Relaxed point defects in Ni3Ga2In (P6/mmm)

Each is one defect in a periodic cell, named by the atoms that it adds and removes. Nearby atoms may have rearranged, and its site needn't be the most stable one. Unless it was free, the lattice is the bulk crystal's, which may come from another functional.

One interstitial C atom (CGa4In2Ni6), relaxed in r2SCAN with the lattice free:
13
Lattice="2.4987 4.328 -0.2768 2.4988 -4.3279 0 0.471 0.2718 -8.8248" pbc="T T T"
Ga 2.451 1.44 -8.724
Ga 5.142 0.108 -6.979
Ni 3.927 2.292 -6.986
Ni 3.871 -2.045 -6.842
Ni 2.642 0.084 -6.842
In 2.747 1.611 -4.719
In 2.792 -1.249 -4.566
Ni 1.606 -1.934 -2.438
Ga 0.306 0.201 -2.332
Ni 2.837 0.223 -2.202
Ni 1.59 2.382 -2.202
C 3.157 1.847 -1.277
Ga 2.307 -1.529 -0.091
